Relaxed structures from a DFT study of the gas-phase silylation Rh(C2H4)2(acac) + Si2H6 → Rh(C2H4)2(SiH3) + SiH3OC(CH3)(CHC(CH3)(O)); acac: acetylacetonate

They can include metastable forms and fragments. Learned potentials proposed many of the starting structures.

The products' complex (9 C, 21 H, 2 O, 1 Rh and 2 Si atoms, singlet), relaxed in ωB97X-D3(BJ):
35
pbc="F F F"
Rh -1.572 -0.227 0.207
C -3.524 -1.253 -0.171
H -3.344 -2.327 -0.079
H -3.904 -0.91 -1.136
C -3.667 -0.466 0.96
H -3.597 -0.903 1.959
H -4.163 0.507 0.898
C -1.357 1.029 1.929
H -1.343 0.436 2.849
H -2.077 1.852 1.921
C -0.178 1.127 1.148
H 0.023 2.036 0.571
H 0.726 0.636 1.515
C 2.489 0.938 -2.664
H 2.542 0.339 -3.585
H 3.431 1.476 -2.505
H 1.665 1.659 -2.791
C 2.142 0.046 -1.513
O 1.124 -0.709 -1.687
C 2.899 0.026 -0.33
H 3.772 0.669 -0.237
C 2.594 -0.879 0.683
C 3.457 -1.034 1.898
H 3.735 -2.093 2.008
H 4.36 -0.414 1.846
H 2.868 -0.756 2.786
O 1.557 -1.647 0.656
Si -2.114 1.596 -1.081
H -2.312 2.85 -0.28
H -1.063 1.964 -2.086
H -3.376 1.436 -1.874
Si 0.139 -1.526 -0.41
H -1.241 -0.837 -1.302
H -0.845 -1.767 0.916
H 0.151 -2.873 -1.017

An intermediate (9 C, 21 H, 2 O, 1 Rh and 2 Si atoms, singlet), relaxed in ωB97X-D3(BJ):
35
pbc="F F F"
Rh -0.704 -0.301 -0.482
C 0.64 0.588 -2.242
H 0.978 -0.285 -2.805
H 1.396 1.111 -1.65
C -0.603 1.113 -2.422
H -0.871 2.079 -1.986
H -1.3 0.689 -3.149
C -1.525 -2.302 -0.545
H -2.604 -2.335 -0.379
H -0.931 -2.932 0.124
C -1.011 -1.942 -1.792
H -1.688 -1.665 -2.604
H -0.016 -2.291 -2.081
C 1.128 2.946 1.709
H 0.372 3.034 2.505
H 2.127 3.107 2.135
H 0.911 3.728 0.966
C 0.984 1.589 1.058
O -0.148 1.425 0.482
C 2.044 0.681 1.148
H 2.918 1.023 1.703
C 2.097 -0.653 0.659
C 3.316 -1.485 0.999
H 4.166 -0.874 1.332
H 3.604 -2.089 0.127
H 3.043 -2.179 1.809
O 1.212 -1.233 -0.019
Si -2.884 0.455 -0.674
H -3.856 -0.117 0.308
H -3.454 0.077 -2.006
H -2.987 1.935 -0.549
Si -1.503 -0.683 1.675
H -0.286 -1.034 2.465
H -2.504 -1.752 1.933
H -2.062 0.572 2.247
